Relaxed structures from a DFT study of these cases:
- a 2-atom Mo cluster on bare RuO2(110)
- a single Mo adatom on bare RuO2(110)
- a 3-atom Mo cluster on bare RuO2(110)
- a 4-atom Mo cluster on bare RuO2(110)
- a 5-atom Mo cluster on bare RuO2(110)
- a 6-atom Mo cluster on bare RuO2(110)

They can include metastable forms and reference structures, such as a clean host or a free molecule. Learned potentials proposed many of the starting structures, and made any amorphous part.

A slab (Mo3O72Ru36, net moment 2.3 μB), relaxed in PBEsol with the first 36 atoms held:
111
Lattice="11.253 0 0 -4.1649 10.4539 0 0 0 27.3" pbc="T T F"
O 0 0 2
O 8.684 1.742 2
O 6.114 3.484 2
O 3.544 5.227 2
O 0.975 6.969 2
O -1.595 8.711 2
O 2.367 0.725 3.229
Ru 4.342 0.871 3.229
Ru 9.968 0.871 3.229
O 6.316 1.017 3.229
O -0.202 2.467 3.229
Ru 1.772 2.613 3.229
Ru 7.399 2.613 3.229
O 3.747 2.759 3.229
O 8.481 4.21 3.229
Ru -0.797 4.356 3.229
Ru 4.829 4.356 3.229
O 1.177 4.502 3.229
O 5.912 5.952 3.229
Ru 2.259 6.098 3.229
Ru 7.886 6.098 3.229
O -1.393 6.244 3.229
O 3.342 7.694 3.229
Ru -0.31 7.84 3.229
Ru 5.316 7.84 3.229
O 7.291 7.986 3.229
O 0.772 9.437 3.229
Ru -2.88 9.582 3.229
Ru 2.747 9.582 3.229
O 4.721 9.728 3.229
O 0 0 4.457
O 8.684 1.742 4.457
O 6.114 3.484 4.457
O 3.544 5.227 4.457
O 0.975 6.969 4.457
O -1.595 8.711 4.457
O 4.345 0.869 5.113
O 1.775 2.612 5.115
O -0.794 4.353 5.116
O 7.88 6.102 5.111
O 5.316 7.841 5.116
O 2.746 9.583 5.113
Ru 5.627 -0.001 6.321
Ru 3.054 1.744 6.334
Ru 0.497 3.478 6.33
Ru -2.084 5.228 6.325
Ru 6.6 6.97 6.329
Ru 4.03 8.713 6.334
Ru 11.252 -0.001 6.381
O 1.966 0.141 6.379
O 6.704 1.608 6.36
Ru 8.674 1.749 6.369
O -0.603 1.877 6.367
O 4.141 3.349 6.379
Ru 6.11 3.486 6.406
O 8.079 3.627 6.374
O 1.577 5.092 6.367
Ru 3.544 5.228 6.381
O 5.517 5.364 6.373
O -1 6.833 6.374
Ru 0.965 6.976 6.369
O 2.939 7.109 6.37
O 7.691 8.57 6.373
Ru -1.598 8.714 6.406
O 0.366 8.858 6.36
O 5.115 10.319 6.37
O 4.345 0.869 7.547
O -0.79 4.351 7.519
O 1.793 2.599 7.556
O 7.879 6.103 7.556
O 5.305 7.848 7.558
O 2.751 9.58 7.56
O 8.606 1.741 8.281
O 3.595 5.249 8.302
O 0.947 7.041 8.281
O 7.087 10.398 8.303
O 6.112 3.477 8.372
O -1.589 8.716 8.372
O -0.232 2.472 9.257
O 1.162 4.528 9.257
Ru 9.869 0.799 9.42
Ru 4.37 0.852 9.42
Ru 7.835 6.132 9.429
Ru 2.289 6.217 9.42
Ru 5.32 7.838 9.439
Ru 2.721 9.6 9.44
Ru -0.859 4.397 9.452
O 2.424 0.739 9.613
O 6.332 1.009 9.646
Ru 1.791 2.6 9.571
Ru 7.425 2.645 9.637
O 3.755 2.702 9.613
Ru 4.814 4.322 9.613
O 8.477 4.275 9.599
O 5.875 5.97 9.619
O -1.455 6.224 9.599
Ru -0.33 7.804 9.637
O 3.364 7.752 9.579
O 7.26 8.014 9.619
O 0.785 9.425 9.646
Ru -2.854 9.609 9.613
O 4.676 9.687 9.579
O 6.125 3.502 10.702
O -1.607 8.695 10.703
O 0.077 0.29 10.824
O 8.929 1.955 10.836
O 3.303 5.048 10.824
O 0.868 6.662 10.836
Mo -0.257 2.181 11.216
Mo 1.423 4.659 11.216
Mo 1.313 2.925 12.687

A slab (Mo3O72Ru36, net moment 2.8 μB), relaxed in PBEsol with the first 36 atoms held:
111
Lattice="11.253 0 0 -4.1649 10.4539 0 0 0 27.3" pbc="T T F"
O 0 0 2
O 8.684 1.742 2
O 6.114 3.484 2
O 3.544 5.227 2
O 0.975 6.969 2
O -1.595 8.711 2
O 2.367 0.725 3.229
Ru 4.342 0.871 3.229
Ru 9.968 0.871 3.229
O 6.316 1.017 3.229
O -0.202 2.467 3.229
Ru 1.772 2.613 3.229
Ru 7.399 2.613 3.229
O 3.747 2.759 3.229
O 8.481 4.21 3.229
Ru -0.797 4.356 3.229
Ru 4.829 4.356 3.229
O 1.177 4.502 3.229
O 5.912 5.952 3.229
Ru 2.259 6.098 3.229
Ru 7.886 6.098 3.229
O -1.393 6.244 3.229
O 3.342 7.694 3.229
Ru -0.31 7.84 3.229
Ru 5.316 7.84 3.229
O 7.291 7.986 3.229
O 0.772 9.437 3.229
Ru -2.88 9.582 3.229
Ru 2.747 9.582 3.229
O 4.721 9.728 3.229
O 0 0 4.457
O 8.684 1.742 4.457
O 6.114 3.484 4.457
O 3.544 5.227 4.457
O 0.975 6.969 4.457
O -1.595 8.711 4.457
O 4.342 0.871 5.116
O 1.779 2.609 5.111
O -0.795 4.354 5.111
O 7.885 6.099 5.111
O 5.309 7.846 5.111
O 2.746 9.583 5.116
Ru 5.627 0 6.338
Ru 3.059 1.741 6.327
Ru 0.491 3.482 6.325
Ru -2.081 5.226 6.316
Ru 6.597 6.972 6.323
Ru 4.029 8.713 6.328
Ru 0 0 6.406
O 1.964 0.144 6.368
O 6.714 1.605 6.372
Ru 8.687 1.739 6.377
O -0.599 1.88 6.378
O 4.138 3.349 6.368
Ru 6.108 3.487 6.375
O 8.08 3.618 6.363
O 1.576 5.088 6.378
Ru 3.544 5.227 6.406
O 5.512 5.366 6.377
O -0.991 6.836 6.363
Ru 0.979 6.967 6.377
O 2.95 7.105 6.37
O 7.687 8.574 6.377
Ru -1.6 8.715 6.375
O 0.373 8.849 6.371
O 5.124 10.311 6.37
O -0.792 4.352 7.52
O 7.883 6.1 7.512
O 4.351 0.865 7.565
O 1.78 2.608 7.554
O 5.309 7.845 7.554
O 2.737 9.589 7.564
O 8.693 1.68 8.297
O 6.05 3.473 8.295
O 1.036 6.984 8.297
O -1.608 8.775 8.295
O 0.002 0 8.379
O 3.545 5.226 8.379
O 8.472 4.2 9.228
O -1.387 6.256 9.228
Ru 4.327 0.881 9.445
Ru 7.337 2.531 9.431
Ru 1.819 2.581 9.427
Ru -0.256 7.928 9.431
Ru 5.267 7.873 9.428
Ru 2.76 9.573 9.445
Ru -0.76 4.331 9.48
Ru 7.846 6.125 9.462
Ru 9.994 0.911 9.627
O 6.284 0.971 9.592
O -0.141 2.492 9.593
O 1.177 4.436 9.593
Ru 4.86 4.394 9.63
O 5.914 6.018 9.59
Ru 2.232 6.06 9.627
O 3.305 7.706 9.649
O 7.231 7.96 9.59
Ru -2.904 9.54 9.63
O 0.803 9.484 9.592
O 4.697 9.758 9.649
O 2.391 0.697 9.653
O 3.782 2.748 9.654
O 3.546 5.229 10.702
O 7.087 10.451 10.702
O 8.797 2.089 10.831
O 6.397 3.723 10.837
O 0.695 6.736 10.831
O -1.712 8.36 10.837
Mo 8.368 4.022 11.221
Mo -1.26 6.418 11.221
Mo -1.985 5.161 12.998

A slab (Mo3O72Ru36, net moment 4.2 μB), relaxed in PBEsol with the first 36 atoms held:
111
Lattice="11.253 0 0 -4.1649 10.4539 0 0 0 27.3" pbc="T T F"
O 0 0 2
O 8.684 1.742 2
O 6.114 3.484 2
O 3.544 5.227 2
O 0.975 6.969 2
O -1.595 8.711 2
O 2.367 0.725 3.229
Ru 4.342 0.871 3.229
Ru 9.968 0.871 3.229
O 6.316 1.017 3.229
O -0.202 2.467 3.229
Ru 1.772 2.613 3.229
Ru 7.399 2.613 3.229
O 3.747 2.759 3.229
O 8.481 4.21 3.229
Ru -0.797 4.356 3.229
Ru 4.829 4.356 3.229
O 1.177 4.502 3.229
O 5.912 5.952 3.229
Ru 2.259 6.098 3.229
Ru 7.886 6.098 3.229
O -1.393 6.244 3.229
O 3.342 7.694 3.229
Ru -0.31 7.84 3.229
Ru 5.316 7.84 3.229
O 7.291 7.986 3.229
O 0.772 9.437 3.229
Ru -2.88 9.582 3.229
Ru 2.747 9.582 3.229
O 4.721 9.728 3.229
O 0 0 4.457
O 8.684 1.742 4.457
O 6.114 3.484 4.457
O 3.544 5.227 4.457
O 0.975 6.969 4.457
O -1.595 8.711 4.457
O 4.336 0.861 5.098
O 1.755 2.622 5.098
O -0.802 4.364 5.112
O 7.888 6.102 5.113
O 5.327 7.831 5.108
O 2.753 9.564 5.104
Ru 3.049 1.745 6.289
O 4.131 3.348 6.346
Ru 0.48 3.491 6.316
Ru 9.168 5.228 6.331
Ru 6.606 6.973 6.325
Ru 4.037 8.698 6.319
Ru 1.468 10.444 6.299
Ru 0 0.004 6.418
O 1.969 0.138 6.387
O 6.715 1.605 6.357
Ru 8.692 1.729 6.363
O -0.596 1.88 6.36
Ru 6.097 3.49 6.365
O 8.08 3.619 6.386
O 1.58 5.086 6.381
Ru 3.549 5.227 6.402
O 5.513 5.372 6.351
O -0.998 6.834 6.383
Ru 0.972 6.966 6.395
O 2.941 7.104 6.388
O 7.692 8.578 6.399
Ru -1.594 8.712 6.41
O 0.377 8.843 6.372
O 5.126 10.303 6.357
O 4.339 0.888 7.468
O 1.762 2.612 7.517
O 2.791 9.595 7.506
O -0.805 4.361 7.555
O 7.889 6.103 7.552
O 5.318 7.825 7.558
O 8.764 1.682 8.307
O 6.03 3.567 8.312
O 0.956 6.914 8.329
O 11.223 0.015 8.386
O 3.607 5.231 8.363
O -1.607 8.73 8.356
Ru 7.493 2.76 9.195
O 0.73 9.494 9.216
O 6.319 1.072 9.27
Ru 4.285 0.98 9.402
Ru 1.715 2.63 9.383
Ru -0.805 4.367 9.436
Ru 7.888 6.157 9.426
Ru 5.403 7.858 9.444
O 2.346 0.806 9.549
O 8.503 4.3 9.53
Ru -0.331 7.796 9.524
Ru 2.716 9.614 9.49
O -0.244 2.492 9.626
O 3.67 2.796 9.592
O 1.139 4.461 9.555
Ru 2.252 6.011 9.573
O -1.41 6.236 9.588
O 7.342 8.02 9.602
Ru -2.884 9.659 9.632
O 4.712 9.673 9.633
Ru 9.938 0.834 9.685
Ru 4.817 4.358 9.699
O 5.96 5.968 9.712
O 3.414 7.692 9.652
O 0.007 0.039 10.772
O 3.545 5.262 10.789
O -1.356 9.034 10.948
O 0.823 6.734 10.976
Mo 6.626 1.504 11.131
Mo 0.448 9.655 11.125
O 8.422 1.314 11.198
O 5.787 3.106 11.183
Mo 2.25 7.9 11.24

A slab (Mo3O72Ru36, net moment 2.8 μB), relaxed in PBEsol with the first 36 atoms held:
111
Lattice="11.253 0 0 -4.1649 10.4539 0 0 0 27.3" pbc="T T F"
O 0 0 2
O 8.684 1.742 2
O 6.114 3.484 2
O 3.544 5.227 2
O 0.975 6.969 2
O -1.595 8.711 2
O 2.367 0.725 3.229
Ru 4.342 0.871 3.229
Ru 9.968 0.871 3.229
O 6.316 1.017 3.229
O -0.202 2.467 3.229
Ru 1.772 2.613 3.229
Ru 7.399 2.613 3.229
O 3.747 2.759 3.229
O 8.481 4.21 3.229
Ru -0.797 4.356 3.229
Ru 4.829 4.356 3.229
O 1.177 4.502 3.229
O 5.912 5.952 3.229
Ru 2.259 6.098 3.229
Ru 7.886 6.098 3.229
O -1.393 6.244 3.229
O 3.342 7.694 3.229
Ru -0.31 7.84 3.229
Ru 5.316 7.84 3.229
O 7.291 7.986 3.229
O 0.772 9.437 3.229
Ru -2.88 9.582 3.229
Ru 2.747 9.582 3.229
O 4.721 9.728 3.229
O 0 0 4.457
O 8.684 1.742 4.457
O 6.114 3.484 4.457
O 3.544 5.227 4.457
O 0.975 6.969 4.457
O -1.595 8.711 4.457
O 4.344 0.869 5.112
O 1.775 2.612 5.113
O -0.794 4.354 5.114
O 7.88 6.102 5.11
O 5.315 7.841 5.115
O 2.746 9.583 5.112
Ru 5.627 0 6.319
Ru 3.054 1.745 6.33
Ru 0.496 3.478 6.327
Ru -2.084 5.228 6.321
Ru 6.6 6.97 6.327
Ru 4.03 8.713 6.331
Ru 11.252 0 6.385
O 1.965 0.141 6.378
O 6.704 1.609 6.36
Ru 8.674 1.749 6.373
O -0.602 1.877 6.369
O 4.141 3.349 6.378
Ru 6.111 3.485 6.411
O 8.079 3.627 6.374
O 1.577 5.092 6.368
Ru 3.544 5.228 6.385
O 5.516 5.363 6.375
O -0.999 6.833 6.374
Ru 0.965 6.975 6.373
O 2.939 7.109 6.371
O 7.692 8.571 6.375
Ru -1.597 8.714 6.411
O 0.366 8.858 6.36
O 5.115 10.319 6.371
O 4.344 0.87 7.543
O -0.79 4.351 7.517
O 1.792 2.6 7.552
O 7.878 6.103 7.553
O 5.305 7.848 7.553
O 2.75 9.58 7.557
O 8.607 1.743 8.281
O 3.596 5.246 8.305
O 0.945 7.04 8.281
O 7.089 10.399 8.305
O 6.112 3.475 8.373
O -1.587 8.717 8.373
O -0.232 2.471 9.255
O 1.162 4.528 9.255
Ru 9.869 0.798 9.423
Ru 4.365 0.855 9.414
Ru -0.857 4.396 9.449
Ru 7.841 6.129 9.427
Ru 2.29 6.217 9.423
Ru 5.318 7.839 9.436
Ru 2.726 9.597 9.439
O 2.423 0.737 9.606
O 6.327 1.004 9.64
Ru 1.792 2.6 9.567
Ru 7.426 2.641 9.638
O 3.756 2.704 9.606
Ru 4.817 4.323 9.613
O 8.479 4.272 9.598
O 5.88 5.972 9.609
O -1.452 6.223 9.598
O 3.364 7.75 9.567
Ru -0.325 7.805 9.638
O 7.261 8.008 9.61
O 0.788 9.431 9.64
Ru -2.854 9.606 9.613
O 4.678 9.688 9.567
O 6.127 3.502 10.699
O -1.606 8.693 10.699
O 0.076 0.29 10.822
O 8.929 1.953 10.836
O 3.303 5.049 10.822
O 0.87 6.663 10.836
Mo -0.251 2.184 11.218
Mo 1.422 4.652 11.218
Mo 1.306 2.93 12.697

A slab (Mo3O72Ru36, net moment 3.1 μB), relaxed in PBEsol with the first 36 atoms held:
111
Lattice="11.253 0 0 -4.1649 10.4539 0 0 0 27.3" pbc="T T F"
O 0 0 2
O 8.684 1.742 2
O 6.114 3.484 2
O 3.544 5.227 2
O 0.975 6.969 2
O -1.595 8.711 2
O 2.367 0.725 3.229
Ru 4.342 0.871 3.229
Ru 9.968 0.871 3.229
O 6.316 1.017 3.229
O -0.202 2.467 3.229
Ru 1.772 2.613 3.229
Ru 7.399 2.613 3.229
O 3.747 2.759 3.229
O 8.481 4.21 3.229
Ru -0.797 4.356 3.229
Ru 4.829 4.356 3.229
O 1.177 4.502 3.229
O 5.912 5.952 3.229
Ru 2.259 6.098 3.229
Ru 7.886 6.098 3.229
O -1.393 6.244 3.229
O 3.342 7.694 3.229
Ru -0.31 7.84 3.229
Ru 5.316 7.84 3.229
O 7.291 7.986 3.229
O 0.772 9.437 3.229
Ru -2.88 9.582 3.229
Ru 2.747 9.582 3.229
O 4.721 9.728 3.229
O 0 0 4.457
O 8.684 1.742 4.457
O 6.114 3.484 4.457
O 3.544 5.227 4.457
O 0.975 6.969 4.457
O -1.595 8.711 4.457
O 4.342 0.871 5.115
O 1.779 2.609 5.11
O -0.795 4.354 5.11
O 7.885 6.099 5.109
O 5.309 7.846 5.11
O 2.747 9.583 5.115
Ru 5.627 0 6.336
Ru 3.059 1.741 6.325
Ru 0.49 3.483 6.322
Ru -2.081 5.226 6.313
Ru 6.598 6.971 6.32
Ru 4.029 8.713 6.326
Ru 0 0 6.411
O 1.964 0.143 6.37
O 6.714 1.605 6.373
Ru 8.687 1.739 6.381
O -0.6 1.88 6.38
O 4.138 3.35 6.37
Ru 6.109 3.487 6.379
O 8.081 3.619 6.365
O 1.575 5.088 6.38
Ru 3.544 5.227 6.411
O 5.513 5.366 6.378
O -0.992 6.835 6.365
Ru 0.979 6.967 6.381
O 2.95 7.104 6.373
O 7.688 8.574 6.378
Ru -1.6 8.715 6.379
O 0.373 8.849 6.374
O 5.124 10.311 6.372
O 1.78 2.609 7.55
O -0.793 4.352 7.518
O 7.884 6.1 7.51
O 4.351 0.865 7.561
O 5.309 7.845 7.551
O 2.737 9.589 7.561
O 8.694 1.679 8.298
O 6.048 3.474 8.295
O 1.038 6.983 8.298
O -1.609 8.777 8.296
O 0.002 0 8.38
O 3.545 5.226 8.38
O 8.471 4.199 9.231
O -1.387 6.257 9.231
Ru 4.331 0.879 9.443
Ru 7.336 2.529 9.432
Ru 1.812 2.587 9.421
Ru -0.255 7.93 9.432
Ru 5.275 7.869 9.423
Ru 2.756 9.576 9.442
Ru -0.761 4.331 9.478
Ru 7.847 6.125 9.46
O 2.392 0.706 9.643
Ru 9.992 0.908 9.626
O 6.285 0.973 9.578
O -0.144 2.49 9.588
O 3.773 2.744 9.643
O 1.177 4.439 9.588
Ru 4.858 4.391 9.63
O 5.914 6.015 9.586
Ru 2.234 6.062 9.626
O 3.313 7.709 9.637
O 7.234 7.96 9.586
Ru -2.902 9.543 9.63
O 0.801 9.482 9.577
O 4.696 9.75 9.638
O 3.546 5.229 10.7
O 7.087 10.451 10.7
O 8.794 2.087 10.831
O 6.396 3.72 10.838
O 0.695 6.739 10.832
O -1.71 8.362 10.838
Mo 8.368 4.02 11.224
Mo -1.259 6.419 11.224
Mo -1.979 5.157 12.995

A slab (Mo3O72Ru36, net moment 4.2 μB), relaxed in PBEsol with the first 36 atoms held:
111
Lattice="11.253 0 0 -4.1649 10.4539 0 0 0 27.3" pbc="T T F"
O 0 0 2
O 8.684 1.742 2
O 6.114 3.484 2
O 3.544 5.227 2
O 0.975 6.969 2
O -1.595 8.711 2
O 2.367 0.725 3.229
Ru 4.342 0.871 3.229
Ru 9.968 0.871 3.229
O 6.316 1.017 3.229
O -0.202 2.467 3.229
Ru 1.772 2.613 3.229
Ru 7.399 2.613 3.229
O 3.747 2.759 3.229
O 8.481 4.21 3.229
Ru -0.797 4.356 3.229
Ru 4.829 4.356 3.229
O 1.177 4.502 3.229
O 5.912 5.952 3.229
Ru 2.259 6.098 3.229
Ru 7.886 6.098 3.229
O -1.393 6.244 3.229
O 3.342 7.694 3.229
Ru -0.31 7.84 3.229
Ru 5.316 7.84 3.229
O 7.291 7.986 3.229
O 0.772 9.437 3.229
Ru -2.88 9.582 3.229
Ru 2.747 9.582 3.229
O 4.721 9.728 3.229
O 0 0 4.457
O 8.684 1.742 4.457
O 6.114 3.484 4.457
O 3.544 5.227 4.457
O 0.975 6.969 4.457
O -1.595 8.711 4.457
O 4.344 0.857 5.115
O 1.782 2.593 5.104
O -0.8 4.349 5.102
O 7.873 6.101 5.119
O 5.302 7.837 5.12
O 2.735 9.571 5.121
Ru 3.06 1.724 6.327
Ru 0.488 3.465 6.3
Ru 6.105 3.483 6.349
Ru -2.084 5.229 6.308
Ru 6.589 6.974 6.34
Ru 4.027 8.703 6.341
Ru 1.459 10.447 6.34
O 1.958 0.132 6.378
O 6.712 1.593 6.351
Ru 8.674 1.733 6.401
O -0.607 1.871 6.381
O 4.138 3.338 6.354
O 8.077 3.621 6.371
O 1.567 5.075 6.364
Ru 3.54 5.213 6.393
O 5.51 5.364 6.371
O -1 6.83 6.364
Ru 0.97 6.96 6.403
O 2.943 7.098 6.389
O 7.684 8.568 6.367
Ru -1.604 8.711 6.378
O 0.366 8.845 6.39
O 5.106 10.309 6.36
Ru 7.079 10.446 6.401
O 1.782 2.592 7.533
O -0.798 4.32 7.484
O 7.901 6.12 7.542
O 4.343 0.861 7.575
O 5.307 7.885 7.585
O 2.743 9.579 7.571
O 6.088 3.371 8.244
O 8.688 1.659 8.325
O 3.5 5.219 8.332
O 0.974 6.957 8.329
O -1.639 8.74 8.312
O 7.038 10.406 8.331
O 5.927 5.883 9.313
O -1.384 6.2 9.313
Ru 1.805 2.522 9.411
O 8.522 4.133 9.399
Ru -0.702 4.28 9.431
Ru 4.308 0.789 9.463
Ru 7.266 2.557 9.466
Ru 4.828 4.199 9.509
O 1.245 4.411 9.549
Ru 2.276 6.051 9.513
Ru 7.896 6.054 9.537
Ru 5.299 7.818 9.495
Ru -0.377 7.911 9.473
Ru 2.744 9.543 9.463
O 2.361 0.654 9.599
Ru 9.957 0.868 9.611
O -0.14 2.445 9.567
O 3.31 7.666 9.58
O 7.258 7.927 9.61
O 0.789 9.407 9.621
Ru -2.937 9.533 9.603
O 6.257 0.953 9.658
O 3.752 2.677 9.685
O 4.68 9.688 9.666
O -4.161 10.447 10.689
O 0.768 6.647 10.866
O 8.812 2.148 10.963
Mo -0.966 6.008 11.214
Mo 6.027 5.472 11.253
Mo 8.498 3.949 11.353
O 5.412 7.128 11.504
O 6.944 4.434 12.47
O -1.702 5.067 12.619

A slab (Mo3O72Ru36, net moment 7.3 μB), relaxed in r2SCAN+rVV10 with the first 36 atoms held:
111
Lattice="11.253 0 0 -4.1649 10.4539 0 0 0 27.3" pbc="T T F"
O 0 0 2
O 8.684 1.742 2
O 6.114 3.484 2
O 3.544 5.227 2
O 0.975 6.969 2
O -1.595 8.711 2
O 2.367 0.725 3.229
Ru 4.342 0.871 3.229
Ru 9.968 0.871 3.229
O 6.316 1.017 3.229
O -0.202 2.467 3.229
Ru 1.772 2.613 3.229
Ru 7.399 2.613 3.229
O 3.747 2.759 3.229
O 8.481 4.21 3.229
Ru -0.797 4.356 3.229
Ru 4.829 4.356 3.229
O 1.177 4.502 3.229
O 5.912 5.952 3.229
Ru 2.259 6.098 3.229
Ru 7.886 6.098 3.229
O -1.393 6.244 3.229
O 3.342 7.694 3.229
Ru -0.31 7.84 3.229
Ru 5.316 7.84 3.229
O 7.291 7.986 3.229
O 0.772 9.437 3.229
Ru -2.88 9.582 3.229
Ru 2.747 9.582 3.229
O 4.721 9.728 3.229
O 0 0 4.457
O 8.684 1.742 4.457
O 6.114 3.484 4.457
O 3.544 5.227 4.457
O 0.975 6.969 4.457
O -1.595 8.711 4.457
O 4.338 0.867 5.099
O 1.761 2.618 5.095
O -0.801 4.359 5.105
O 7.887 6.101 5.106
O 5.323 7.831 5.102
O 2.753 9.568 5.1
Ru 3.055 1.742 6.311
Ru 0.482 3.487 6.328
Ru 9.168 5.227 6.342
Ru 6.601 6.967 6.329
Ru 4.03 8.706 6.331
Ru 1.468 10.445 6.32
Ru -0.001 0.002 6.432
O 1.972 0.149 6.393
O 6.712 1.599 6.374
Ru 8.688 1.733 6.389
O -0.59 1.886 6.379
O 4.132 3.34 6.364
Ru 6.104 3.487 6.391
O 8.085 3.625 6.398
O 1.573 5.076 6.393
Ru 3.549 5.223 6.421
O 5.517 5.377 6.366
O -1.006 6.826 6.387
Ru 0.969 6.966 6.42
O 2.946 7.112 6.402
O 7.678 8.568 6.396
Ru -1.599 8.714 6.42
O 0.379 8.852 6.384
O 5.122 10.3 6.375
O 4.346 0.89 7.509
O 2.794 9.596 7.536
O 1.763 2.611 7.558
O -0.801 4.36 7.592
O 7.885 6.103 7.586
O 5.313 7.826 7.585
O 8.742 1.715 8.329
O 6.069 3.556 8.336
O 11.238 0.004 8.421
O 3.596 5.214 8.385
O 0.938 6.905 8.351
O -1.641 8.723 8.352
O 0.73 9.482 9.229
O 6.319 1.058 9.302
Ru 7.476 2.736 9.325
Ru 1.705 2.625 9.414
Ru 7.871 6.143 9.443
Ru 4.289 0.967 9.456
Ru -0.805 4.359 9.45
Ru -0.361 7.795 9.547
Ru 5.401 7.846 9.453
Ru 2.721 9.606 9.516
O 2.35 0.804 9.594
O 3.656 2.797 9.635
O 8.496 4.286 9.614
Ru 2.245 6.013 9.612
O 4.72 9.673 9.646
Ru 9.935 0.825 9.7
O -0.258 2.479 9.708
Ru 4.793 4.368 9.714
O 1.146 4.461 9.668
O -1.428 6.23 9.678
O 3.403 7.69 9.651
Ru -2.869 9.647 9.693
O 5.948 5.943 9.767
O 7.326 8.006 9.755
O 0.031 0.022 10.816
O 3.543 5.302 10.87
O 0.844 6.798 11.007
O -1.393 8.992 11.017
Mo 0.436 9.607 11.139
O 8.398 1.341 11.183
Mo 6.585 1.476 11.173
O 5.801 3.116 11.196
Mo 2.326 7.898 11.314

A slab (Mo3O72Ru36, net moment 9.3 μB), relaxed in r2SCAN+rVV10 with the first 36 atoms held:
111
Lattice="11.253 0 0 -4.1649 10.4539 0 0 0 27.3" pbc="T T F"
O 0 0 2
O 8.684 1.742 2
O 6.114 3.484 2
O 3.544 5.227 2
O 0.975 6.969 2
O -1.595 8.711 2
O 2.367 0.725 3.229
Ru 4.342 0.871 3.229
Ru 9.968 0.871 3.229
O 6.316 1.017 3.229
O -0.202 2.467 3.229
Ru 1.772 2.613 3.229
Ru 7.399 2.613 3.229
O 3.747 2.759 3.229
O 8.481 4.21 3.229
Ru -0.797 4.356 3.229
Ru 4.829 4.356 3.229
O 1.177 4.502 3.229
O 5.912 5.952 3.229
Ru 2.259 6.098 3.229
Ru 7.886 6.098 3.229
O -1.393 6.244 3.229
O 3.342 7.694 3.229
Ru -0.31 7.84 3.229
Ru 5.316 7.84 3.229
O 7.291 7.986 3.229
O 0.772 9.437 3.229
Ru -2.88 9.582 3.229
Ru 2.747 9.582 3.229
O 4.721 9.728 3.229
O 0 0 4.457
O 8.684 1.742 4.457
O 6.114 3.484 4.457
O 3.544 5.227 4.457
O 0.975 6.969 4.457
O -1.595 8.711 4.457
O 4.34 0.872 5.106
O 1.777 2.61 5.111
O -0.792 4.352 5.109
O 7.885 6.099 5.105
O 5.317 7.839 5.107
O 2.744 9.584 5.105
Ru 5.625 0.001 6.327
Ru -2.079 5.224 6.334
Ru 6.602 6.968 6.339
Ru 4.03 8.712 6.341
O 1.972 0.147 6.394
O 6.697 1.599 6.368
Ru 3.046 1.749 6.355
Ru 8.673 1.747 6.386
O -0.597 1.885 6.378
O 4.138 3.34 6.395
Ru 0.502 3.475 6.351
Ru 6.112 3.484 6.427
O 8.085 3.633 6.384
O 1.572 5.085 6.379
Ru 3.547 5.229 6.402
O 5.525 5.371 6.386
O -1.004 6.825 6.385
Ru 0.967 6.977 6.386
O 2.947 7.119 6.377
O 7.687 8.56 6.386
Ru -1.596 8.713 6.427
O 0.372 8.867 6.368
O 5.11 10.309 6.376
Ru 7.087 10.451 6.402
O 4.34 0.872 7.586
O 1.791 2.601 7.6
O -0.787 4.348 7.552
O 7.881 6.101 7.587
O 5.308 7.846 7.588
O 2.747 9.582 7.587
O 8.6 1.723 8.295
O 3.583 5.263 8.317
O 0.961 7.054 8.295
O 7.07 10.405 8.317
O 6.119 3.467 8.402
O -1.577 8.713 8.402
O -0.246 2.471 9.317
O 1.157 4.541 9.317
Ru 4.35 0.865 9.446
Ru 7.843 6.127 9.446
Ru 2.707 9.609 9.445
Ru 9.868 0.807 9.45
Ru -0.863 4.4 9.464
Ru 2.282 6.215 9.45
Ru 5.312 7.843 9.452
Ru 1.774 2.612 9.636
Ru 4.829 4.327 9.642
O 8.471 4.26 9.647
O -1.443 6.235 9.647
O 3.345 7.749 9.63
Ru -2.853 9.593 9.642
O 4.672 9.705 9.63
O 2.409 0.732 9.66
O 6.321 1.012 9.724
Ru 7.426 2.638 9.708
O 3.755 2.717 9.66
O 5.879 5.972 9.651
Ru -0.323 7.805 9.708
O 7.26 8.009 9.651
O 0.779 9.434 9.724
O 6.149 3.495 10.788
O -1.592 8.674 10.788
O 0.055 0.271 10.883
O 8.921 1.929 10.897
O 3.313 5.075 10.883
O 0.889 6.68 10.897
Mo -0.214 2.149 11.294
Mo 1.467 4.63 11.294
Mo 1.389 2.873 12.727
